Relaxed structures: P42/mnm SnO2(100) on I41/a HfGeO4(001)

3 cells of SnO2(100) on 2 of HfGeO4(001), with [010] along [100]; the film is strained by +2.0% and +0.8% in the plane and −1.8% along its normal. The learned potential PET-MAD placed the film on the substrate, for up to three pairs of terminations. DFT then relaxed up to 6 Å on each side of the interface, with the rest of the substrate held and the rest of the film rigid, and the same atoms of each slab alone.

The interface (14 Ge, 14 Hf, 104 O and 24 Sn atoms), relaxed in r2SCAN+rVV10:
156
Lattice="4.8456 0 0 0 9.6912 0 0 0 50.4" pbc="T T F"
O 1.048 1.24 6.643
O 3.796 3.604 6.643
O 1.048 6.085 6.643
O 3.796 8.45 6.643
Ge 0 4.843 7.362
Ge 0 9.689 7.362
Hf 2.422 2.421 7.619
Hf 2.422 7.267 7.619
O 3.603 0.878 8.312
O 1.244 3.966 8.312
O 3.603 5.724 8.312
O 1.244 8.812 8.312
O 1.32 1.579 9.335
O 3.525 3.266 9.335
O 1.32 6.425 9.335
O 3.525 8.111 9.335
Hf 2.423 4.844 10.146
Hf 2.423 9.69 10.146
Ge 0 2.422 10.151
Ge 0 7.268 10.151
O 4.005 1.115 11.002
O 0.842 3.731 11.001
O 4.005 5.961 11.002
O 0.842 8.576 11.001
O 1.584 1.122 11.916
O 3.261 3.724 11.916
O 1.584 5.968 11.916
O 3.261 8.569 11.916
Hf 0 0 12.779
Ge 2.423 2.423 12.779
Hf 0 4.846 12.779
Ge 2.423 7.268 12.779
O 3.724 1.584 13.642
O 1.122 3.261 13.642
O 3.724 6.43 13.642
O 1.122 8.107 13.642
O 1.122 0.839 14.529
O 3.724 4.007 14.529
O 1.122 5.684 14.529
O 3.724 8.853 14.529
Ge 2.423 0 15.392
Hf 0 2.423 15.392
Ge 2.423 4.846 15.392
Hf 0 7.268 15.392
O 3.261 1.301 16.255
O 1.584 3.545 16.255
O 3.261 6.147 16.255
O 1.584 8.39 16.255
O 0.839 1.301 17.142
O 4.007 3.545 17.142
O 0.839 6.147 17.142
O 4.007 8.39 17.142
Ge 0 0 18.005
Hf 2.423 2.423 18.005
Ge 0 4.846 18.005
Hf 2.423 7.268 18.005
O 1.321 8.865 18.834
O 3.577 0.86 18.892
O 1.278 3.986 18.873
O 3.533 5.67 18.853
O 1.296 6.407 19.742
O 1.313 1.568 19.825
O 3.5 3.254 19.824
O 3.54 8.12 19.752
Ge 4.812 2.385 20.632
Ge 0.005 7.271 20.573
Hf 2.465 0.002 20.656
Hf 2.362 4.84 20.657
O 0.866 8.59 21.347
O 3.987 5.963 21.389
O 4.022 1.114 21.549
O 0.763 3.713 21.473
O 1.623 5.952 22.421
O 3.222 8.544 22.44
O 1.639 1.165 22.684
O 3.114 3.673 22.677
Hf 4.763 4.929 23.082
Hf 0.079 9.545 23.167
Ge 2.403 7.319 23.455
Ge 2.039 2.603 23.646
O 0.836 7.892 23.904
O 3.716 6.285 24.12
O 0.637 3.498 24.218
O 4.817 0.647 24.896
O 2.701 2.113 25.236
O 2.834 8.306 25.289
O 2.399 5.042 25.776
Sn 3.529 0.254 26.308
Sn 3.433 6.687 26.337
Sn 3.428 3.542 26.511
O 4.591 5.139 27.155
O 4.47 8.301 27.236
O 4.365 1.927 27.305
O 1.98 0.301 27.681
O 2.006 3.457 27.922
O 2.053 6.768 27.852
Sn 1.036 1.875 28.721
Sn 1.08 5.139 28.703
Sn 1.073 8.354 28.671
O 0.134 0.263 29.599
O 0.097 3.521 29.602
O 0.128 6.737 29.613
O 2.546 1.871 30.12
O 2.557 5.124 30.114
O 2.558 8.368 30.1
Sn 3.475 0.275 31.025
Sn 3.475 3.505 31.025
Sn 3.475 6.735 31.025
O 4.378 1.895 31.965
O 4.378 5.125 31.965
O 4.378 8.355 31.965
O 1.957 0.28 32.421
O 1.957 3.51 32.421
O 1.957 6.741 32.421
Sn 1.052 1.89 33.359
Sn 1.052 5.12 33.359
Sn 1.052 8.351 33.359
O 0.147 0.27 34.297
O 0.147 3.501 34.297
O 0.147 6.731 34.297
O 2.569 1.885 34.755
O 2.569 5.116 34.755
O 2.569 8.346 34.755
Sn 3.475 0.275 35.691
Sn 3.475 3.505 35.691
Sn 3.475 6.735 35.691
O 4.378 1.895 36.631
O 4.378 5.125 36.631
O 4.378 8.355 36.631
O 1.957 0.28 37.087
O 1.957 3.51 37.087
O 1.957 6.741 37.087
Sn 1.052 1.89 38.025
Sn 1.052 5.12 38.025
Sn 1.052 8.351 38.025
O 0.141 0.275 38.951
O 0.141 3.506 38.951
O 0.141 6.736 38.951
O 2.558 1.888 39.432
O 2.558 5.118 39.432
O 2.558 8.349 39.432
Sn 3.479 0.273 40.353
Sn 3.479 3.503 40.353
Sn 3.479 6.733 40.353
O 4.426 1.889 41.257
O 4.426 5.119 41.257
O 4.426 8.35 41.257
O 2.089 0.274 41.84
O 2.089 3.504 41.84
O 2.089 6.735 41.84
Sn 0.994 1.889 42.715
Sn 0.994 5.119 42.715
Sn 0.994 8.35 42.715
O 0.416 0.274 43.749
O 0.416 3.504 43.749
O 0.416 6.734 43.749

The strained slab of P42/mnm SnO2(100) alone (48 O and 24 Sn atoms), relaxed in r2SCAN+rVV10:
72
Lattice="4.8456 0 0 0 9.6912 0 0 0 32" pbc="T T F"
O 2.792 1.886 6.786
O 2.792 5.116 6.786
O 2.792 8.346 6.786
Sn 3.378 0.271 7.817
Sn 3.379 3.501 7.817
Sn 3.379 6.731 7.817
O 4.482 1.885 8.687
O 4.481 5.116 8.687
O 4.482 8.347 8.687
O 1.973 0.27 9.274
O 1.974 3.501 9.274
O 1.973 6.731 9.274
Sn 1.022 1.886 10.177
Sn 1.022 5.116 10.177
Sn 1.022 8.347 10.177
O 0.099 0.271 11.096
O 0.1 3.501 11.096
O 0.1 6.731 11.096
O 2.529 1.885 11.575
O 2.529 5.115 11.575
O 2.529 8.346 11.575
Sn 3.442 0.269 12.501
Sn 3.442 3.5 12.501
Sn 3.442 6.73 12.501
O 4.346 1.889 13.44
O 4.346 5.12 13.44
O 4.346 8.35 13.44
O 1.925 0.275 13.896
O 1.925 3.505 13.896
O 1.925 6.735 13.896
Sn 1.02 1.885 14.834
Sn 1.02 5.115 14.834
Sn 1.02 8.346 14.834
O 0.114 0.265 15.772
O 0.114 3.495 15.772
O 0.114 6.726 15.772
O 2.537 1.88 16.23
O 2.537 5.11 16.23
O 2.537 8.341 16.23
Sn 3.442 0.269 17.167
Sn 3.442 3.5 17.167
Sn 3.442 6.73 17.167
O 4.346 1.889 18.107
O 4.346 5.12 18.107
O 4.346 8.35 18.107
O 1.925 0.275 18.563
O 1.925 3.505 18.563
O 1.925 6.735 18.563
Sn 1.02 1.885 19.5
Sn 1.02 5.115 19.5
Sn 1.02 8.346 19.5
O 0.108 0.27 20.426
O 0.108 3.5 20.426
O 0.108 6.731 20.426
O 2.525 1.883 20.907
O 2.525 5.113 20.907
O 2.525 8.343 20.907
Sn 3.447 0.267 21.829
Sn 3.447 3.498 21.829
Sn 3.447 6.728 21.829
O 4.394 1.883 22.732
O 4.394 5.114 22.732
O 4.394 8.344 22.732
O 2.056 0.269 23.316
O 2.056 3.499 23.316
O 2.056 6.729 23.316
Sn 0.961 1.884 24.19
Sn 0.961 5.114 24.19
Sn 0.961 8.345 24.19
O 0.384 0.268 25.224
O 0.384 3.499 25.224
O 0.384 6.729 25.224
